Relaxed point defects in MgZn7O8 (P3m1)

Each is one defect in a periodic cell, named by the atoms that it adds and removes. Nearby atoms may have rearranged, and its site needn't be the most stable one. Unless it was free, the lattice is the bulk crystal's, which may come from another functional.

As in place of one O atom (AsMg6O47Zn42, charge -1), loosely relaxed in r2SCAN:
96
Lattice="0 0 10.3986 9.7165 5.6098 0 0 11.2197 0" pbc="T T T"
Mg 3.238 5.609 0.042
Zn 6.469 5.62 0.02
Zn 1.609 8.418 0.021
Zn 4.866 8.398 0.023
Zn 3.245 11.229 0.023
Mg 6.476 11.22 0.042
Zn 4.851 14.009 0.025
Zn 8.106 14.027 0.021
Mg 9.715 16.826 0.042
O 1.674 2.77 1.801
O 8.035 8.379 1.8
O 9.712 11.292 1.799
O 3.204 5.596 2
O 6.457 5.614 1.99
O 9.715 5.637 2.001
O 1.609 8.43 1.989
O 4.854 8.398 1.991
O 3.259 11.223 1.992
O 6.508 11.206 2
O 4.858 14.01 1.993
O 8.102 14.042 1.988
Zn 9.71 9.353 2.274
Zn 1.636 0.981 2.611
Zn 3.198 3.705 2.612
Zn 6.472 3.741 2.597
Zn 1.563 6.54 2.611
Zn 4.827 6.53 2.619
Zn 8.078 6.59 2.61
Zn 3.24 9.349 2.597
Zn 6.51 9.316 2.61
Zn 4.886 12.143 2.621
Zn 8.146 12.153 2.609
Zn 9.714 14.98 2.618
As 0.008 3.745 4.569
O 3.382 3.71 4.578
O 6.478 3.742 4.562
O 8.003 6.444 4.579
O 4.785 6.499 4.589
O 1.662 6.681 4.578
O 3.24 9.346 4.562
O 6.341 9.319 4.578
O 1.717 12.044 4.579
O 4.93 12.109 4.591
O 8.049 12.293 4.576
O 9.715 15.043 4.587
Mg 0.001 0.084 5.166
Mg 3.162 5.565 5.167
Zn 6.387 5.57 5.213
Zn 4.779 8.349 5.206
Zn 1.606 8.517 5.209
Zn 3.334 11.172 5.215
Mg 6.551 11.177 5.167
Zn 4.942 13.961 5.208
Zn 8.109 14.129 5.21
Zn 1.87 2.659 5.303
Zn 7.857 8.278 5.299
Zn 9.711 11.508 5.301
O 3.232 5.606 7.136
O -0.001 11.213 7.134
O 6.484 11.216 7.136
O 6.445 5.595 7.194
O 4.83 8.396 7.188
O 1.622 8.452 7.191
O 3.274 11.203 7.196
O 4.889 14.006 7.19
O 8.094 14.061 7.191
O 1.711 2.747 7.3
O 0 5.718 7.298
O 8.011 8.364 7.296
Zn 0.005 3.744 7.601
Zn 6.474 3.742 7.837
Zn 3.297 3.761 7.814
Zn 4.835 6.536 7.816
Zn 8.095 6.482 7.81
Zn 1.668 6.585 7.815
Zn 3.243 9.348 7.838
Zn 6.422 9.371 7.815
Zn 1.623 12.084 7.811
Zn 4.883 12.146 7.818
Zn 8.049 12.194 7.814
Zn 9.715 14.97 7.817
O 0.001 3.742 9.657
O 6.473 3.74 9.806
O 3.283 3.777 9.779
O 4.839 6.533 9.792
O 8.109 6.486 9.776
O 1.675 6.565 9.778
O 3.242 9.349 9.806
O 6.433 9.388 9.779
O 1.606 12.094 9.777
O 4.873 12.143 9.794
O 8.039 12.175 9.778
O 9.715 14.976 9.793
Zn 1.638 2.793 10.233
Zn 8.08 8.404 10.233
Zn 9.715 11.246 10.233

As in place of one O atom (AsMg6O47Zn42, charge +1, atomic moments summing to 1.4 μB), relaxed in r2SCAN:
96
Lattice="0 0 10.3986 9.7165 5.6098 0 0 11.2197 0" pbc="T T T"
Mg 3.241 5.614 0.031
Zn 4.853 8.391 0.003
Zn 3.242 11.219 0
Mg 6.463 11.22 0.032
Zn 4.856 14.002 0.002
Mg 9.711 16.818 0.038
O 1.669 2.78 1.89
O 0.003 5.702 1.861
O 8.096 8.414 1.912
O 3.217 5.601 1.994
O 6.46 5.62 1.973
O 9.714 5.63 1.999
O 1.616 8.44 1.97
O 4.865 8.406 1.978
O 3.252 11.23 1.977
O 6.497 11.209 1.997
O 4.859 14.013 1.977
O 8.102 14.042 1.975
Zn 0.038 3.791 2.132
Zn 3.248 3.729 2.599
Zn 6.472 3.749 2.565
Zn 4.843 6.544 2.608
Zn 1.614 6.576 2.598
Zn 8.075 6.552 2.602
Zn 6.482 9.331 2.609
Zn 0 9.362 2.609
Zn 3.249 9.353 2.565
Zn 1.632 12.153 2.592
Zn 4.873 12.151 2.607
Zn 8.104 12.178 2.59
O 3.263 9.363 4.541
O 6.477 14.944 4.541
O 3.328 3.729 4.587
As 0.016 3.755 4.556
O 8.029 6.442 4.577
O 4.824 6.519 4.58
O 1.688 6.668 4.577
O 6.419 9.325 4.589
O 0.003 9.385 4.584
O 1.651 12.097 4.584
O 4.894 12.129 4.582
O 8.07 12.211 4.581
Mg 3.22 5.603 5.182
Zn 6.405 5.56 5.206
Mg 9.697 5.63 5.188
Zn 4.816 8.371 5.195
Zn 1.644 8.528 5.209
Zn 3.303 11.183 5.197
Mg 6.498 11.19 5.188
Zn 4.938 13.977 5.204
Zn 8.096 14.096 5.193
Zn 0.038 6.027 5.312
Zn 7.854 8.224 5.339
Zn 1.99 2.596 5.362
O 3.225 5.599 7.143
O 6.466 11.211 7.148
O 6.445 5.587 7.184
O 9.702 5.609 7.15
O 1.607 8.432 7.18
O 4.834 8.4 7.173
O 3.237 11.215 7.17
O 9.712 11.258 7.229
O 4.859 14.009 7.175
O 8.094 14.027 7.167
O 1.647 2.782 7.258
O 8.024 8.367 7.299
Zn 3.286 3.765 7.831
Zn 4.839 6.539 7.81
Zn 8.073 6.47 7.839
Zn 1.664 6.575 7.82
Zn 3.236 9.345 7.812
Zn 9.682 9.336 7.761
Zn 6.413 9.366 7.83
Zn 1.604 12.09 7.826
Zn 4.853 12.146 7.811
Zn 8.038 12.172 7.817
Zn 6.474 14.946 7.814
Zn 9.702 14.965 7.814
O 0.001 3.745 9.772
O 3.264 3.767 9.787
O 4.84 6.529 9.781
O 8.107 6.508 9.802
O 1.658 6.557 9.776
O 3.241 9.348 9.779
O 6.446 9.376 9.797
O 1.599 12.117 9.784
O 4.863 12.14 9.781
O 8.046 12.163 9.774
O 6.47 14.953 9.781
O 9.71 14.975 9.783
Zn 1.661 2.779 10.292
Zn 8.053 8.393 10.3
Zn 9.711 11.283 10.273
Zn 6.465 5.607 10.398
Zn 1.61 8.427 10.394
Zn 8.1 14.031 10.397

As in place of one O atom (AsMg6O47Zn42, charge +3), loosely relaxed in r2SCAN:
96
Lattice="0 0 10.3986 9.7165 5.6098 0 0 11.2197 0" pbc="T T T"
Mg 3.243 5.666 0.106
Zn 4.889 13.982 0.071
Zn 9.585 9.37 1.793
O 6.436 5.583 1.937
O 9.655 5.593 1.925
O -0.001 5.651 1.932
O 7.993 8.335 1.874
O 4.839 8.433 1.926
O 6.47 11.221 1.942
O 4.801 2.8 2.031
O 1.611 8.424 1.961
O 3.249 11.235 1.966
O 8.069 14.001 1.961
O 3.222 5.622 2.053
Zn 1.592 11.998 2.437
Zn 6.464 3.733 2.573
Zn 8.035 6.497 2.597
Zn 1.602 6.571 2.603
Zn 4.882 6.581 2.572
Zn 3.236 9.34 2.56
Zn 6.448 9.36 2.551
Zn 8.076 12.147 2.58
Zn 4.874 12.153 2.607
Zn 9.683 14.926 2.556
O 1.444 2.873 2.669
Zn 3.311 3.809 2.75
As 0.637 2.668 4.317
O 1.372 0.992 4.525
O 4.918 6.683 4.537
O 0.013 9.296 4.531
O 6.501 9.379 4.531
O 3.212 9.461 4.54
O 6.528 14.919 4.542
O 8.005 6.381 4.568
O 1.656 6.556 4.59
O 4.844 12.148 4.581
O 8.105 12.101 4.566
O 3.527 3.938 4.703
Zn 7.884 8.22 5.146
Zn 6.361 5.535 5.186
Mg 3.355 5.811 5.185
Zn 1.654 8.472 5.177
Zn 4.838 8.525 5.162
Mg 6.469 11.215 5.173
Zn 3.2 11.313 5.181
Zn 4.982 13.981 5.241
Zn 8.111 14.006 5.167
Mg 9.588 16.697 5.218
Zn 0.026 5.964 5.344
Zn 2.125 3.471 5.907
O 3.226 5.585 7.14
O 1.626 8.4 7.144
O 4.835 8.428 7.131
O 8.108 8.401 7.106
O 6.456 11.22 7.126
O 3.19 11.26 7.134
O 8.122 14 7.14
O 0.007 5.589 7.225
O 6.422 5.583 7.16
O 4.891 14.005 7.213
O 9.701 16.805 7.158
O 1.692 2.886 7.67
Zn 8.051 6.499 7.743
Zn 6.45 9.36 7.741
Zn 1.666 6.567 7.831
Zn 4.861 6.587 7.807
Zn 0.01 9.308 7.806
Zn 3.228 9.375 7.76
Zn 1.577 12.09 7.818
Zn 4.838 12.129 7.807
Zn 8.033 12.159 7.802
Zn 6.536 14.944 7.806
Zn 9.601 9.365 7.89
Zn 3.553 3.882 8.039
O 8.063 6.485 9.702
O 3.21 9.369 9.728
O 6.425 9.378 9.705
O 4.821 6.548 9.767
O 1.66 6.552 9.783
O 1.57 12.121 9.837
O 4.841 12.154 9.773
O 8.039 12.154 9.755
O 6.455 14.938 9.769
O 9.695 14.943 9.764
Zn 1.662 2.806 9.908
O 3.286 3.801 9.953
O 9.661 9.354 9.977
Zn 7.911 8.306 10.282
Zn 9.702 11.384 10.318
Zn 6.43 5.587 10.368
Mg 9.65 5.575 10.362
Zn 1.608 8.44 10.384
Zn 4.821 8.426 10.35
Zn 3.243 11.213 10.375
Mg 6.446 11.214 10.377
Zn 8.078 14.022 10.389

As in place of one O atom (AsMg6O47Zn42, atomic moments summing to 0.7 μB), loosely relaxed in r2SCAN:
96
Lattice="0 0 10.3986 9.7165 5.6098 0 0 11.2197 0" pbc="T T T"
Mg 3.242 5.616 0.042
Zn 6.468 5.611 0.002
Zn 1.609 8.423 0.005
Zn 4.859 8.396 0.01
Zn 3.243 11.226 0.022
Mg 6.468 11.219 0.039
Zn 4.855 14.006 0.017
Zn 8.103 14.024 0.016
Mg 9.709 16.822 0.043
O 1.653 2.786 1.843
O 0.001 5.692 1.815
O 8.033 8.379 1.815
O 3.214 5.6 2.001
O 6.456 5.61 1.976
O 9.713 5.633 2.006
O 1.612 8.436 1.978
O 4.852 8.405 1.983
O 3.249 11.231 1.997
O 6.502 11.207 2.003
O 4.855 14.013 1.988
O 8.101 14.034 1.991
Zn 9.69 9.371 2.233
Zn 1.629 0.972 2.597
Zn 3.213 3.715 2.598
Zn 6.471 3.743 2.581
Zn 4.839 6.54 2.61
Zn 1.585 6.554 2.593
Zn 8.071 6.577 2.597
Zn 6.498 9.317 2.604
Zn 3.241 9.352 2.584
Zn 4.88 12.149 2.613
Zn 8.134 12.154 2.597
Zn 9.715 14.975 2.613
As 0.015 3.746 4.561
O 3.352 3.722 4.58
O 8.019 6.434 4.57
O 4.816 6.511 4.581
O 1.696 6.687 4.569
O 6.387 9.319 4.582
O -0.001 9.403 4.587
O 3.252 9.377 4.557
O 1.665 12.13 4.591
O 4.914 12.124 4.586
O 8.106 12.197 4.589
O 6.488 14.932 4.553
Mg 3.204 5.589 5.171
Zn 6.401 5.551 5.198
Mg 9.707 5.658 5.176
Zn 4.798 8.363 5.195
Zn 1.631 8.532 5.212
Zn 3.304 11.206 5.199
Mg 6.521 11.18 5.175
Zn 4.935 13.972 5.209
Zn 8.108 14.078 5.194
Zn 0.079 5.963 5.338
Zn 7.865 8.241 5.305
Zn 1.939 2.668 5.393
O 3.231 5.606 7.137
O 6.472 11.214 7.138
O 9.715 16.826 7.14
O 6.444 5.584 7.177
O 1.614 8.442 7.186
O 4.83 8.399 7.174
O 3.253 11.212 7.177
O 4.87 14.008 7.185
O 8.097 14.035 7.171
O 1.69 2.763 7.323
O 8.014 8.362 7.285
O 9.714 11.295 7.274
Zn 9.698 9.34 7.676
Zn 3.301 3.775 7.842
Zn 4.843 6.54 7.809
Zn 8.082 6.471 7.813
Zn 1.67 6.58 7.822
Zn 3.242 9.351 7.823
Zn 6.417 9.368 7.817
Zn 1.615 12.084 7.837
Zn 4.865 12.146 7.816
Zn 8.04 12.177 7.82
Zn 6.477 14.947 7.82
Zn 9.705 14.969 7.816
O 9.706 9.351 9.698
O 3.274 3.776 9.798
O 4.841 6.532 9.783
O 8.107 6.488 9.774
O 1.669 6.561 9.778
O 3.239 9.353 9.791
O 6.429 9.387 9.777
O 1.601 12.107 9.796
O 4.866 12.142 9.79
O 8.04 12.167 9.778
O 6.474 14.951 9.788
O 9.709 14.975 9.789
Zn 8.057 8.396 10.243
Zn 9.714 11.253 10.246
Zn 1.635 2.798 10.261

As in place of one O atom (AsMg6O47Zn42, charge +2, atomic moments summing to 2.2 μB), relaxed in r2SCAN:
96
Lattice="0 0 10.3986 9.7165 5.6098 0 0 11.2197 0" pbc="T T T"
Mg 3.251 5.615 0.031
Mg 6.461 11.224 0.03
Mg 9.715 16.814 0.033
O 1.653 2.784 1.916
O 0 5.66 1.913
O 8.063 8.393 1.918
O 0 0.017 1.998
O 3.221 5.603 1.996
O 6.465 5.613 1.973
O 1.613 8.428 1.973
O 4.863 8.402 1.972
O 3.251 11.224 1.972
O 6.493 11.215 1.995
O 4.854 14.012 1.973
O 8.106 14.038 1.972
Zn -0.001 3.748 2.069
Zn 3.254 3.733 2.59
Zn 6.471 3.737 2.551
Zn 4.851 6.542 2.601
Zn 8.078 6.53 2.589
Zn 1.621 6.574 2.589
Zn 3.248 9.35 2.551
Zn 6.462 9.344 2.587
Zn 0.001 9.357 2.603
Zn 1.638 12.142 2.589
Zn 4.865 12.153 2.602
Zn 8.095 12.183 2.588
As 0.007 3.743 4.532
O 6.48 3.741 4.533
O 3.244 9.352 4.533
O 3.297 3.74 4.583
O 4.838 6.535 4.578
O 8.069 6.495 4.582
O 1.648 6.595 4.582
O 0.003 9.371 4.58
O 6.422 9.353 4.58
O 1.649 12.105 4.582
O 4.878 12.148 4.579
O 8.067 12.208 4.581
Mg 0 0.002 5.191
Mg 3.237 5.609 5.192
Zn 6.417 5.568 5.194
Zn 4.796 8.385 5.195
Zn 1.634 8.487 5.194
Zn 3.299 11.178 5.193
Mg 6.479 11.221 5.192
Zn 4.929 14 5.197
Zn 8.09 14.099 5.194
Zn 1.994 2.589 5.374
Zn 7.721 8.199 5.372
Zn 9.715 11.66 5.374
O 0 -0.001 7.148
O 3.24 5.607 7.149
O 6.472 11.219 7.149
O 6.472 5.608 7.165
O 1.616 8.42 7.165
O 4.854 8.409 7.164
O 3.243 11.214 7.164
O 4.862 14.021 7.165
O 8.097 14.03 7.164
O 1.65 2.786 7.261
O -0.001 5.644 7.259
O 8.065 8.396 7.26
Zn 6.475 3.738 7.81
Zn 3.296 3.773 7.839
Zn 4.858 6.545 7.809
Zn 8.101 6.476 7.836
Zn 1.678 6.574 7.832
Zn 3.239 9.345 7.808
Zn 9.715 9.349 7.817
Zn 6.417 9.384 7.836
Zn 1.616 12.086 7.834
Zn 4.852 12.156 7.81
Zn 8.036 12.183 7.832
Zn 9.713 14.961 7.809
O 3.265 3.766 9.794
O 4.85 6.528 9.777
O 8.112 6.51 9.791
O 1.658 6.55 9.788
O 3.239 9.343 9.773
O 6.449 9.375 9.792
O 9.715 9.351 9.818
O 1.602 12.119 9.79
O 4.863 12.139 9.777
O 8.055 12.16 9.788
O 6.475 14.953 9.775
O 9.715 14.973 9.777
Zn 1.677 2.771 10.301
Zn 8.037 8.382 10.302
Zn 9.714 11.292 10.298
Zn 6.469 5.603 10.393
Zn 1.61 8.427 10.393
Zn 4.85 8.388 10.392
Zn 3.244 11.212 10.393
Zn 4.865 13.999 10.394
Zn 8.104 14.036 10.393
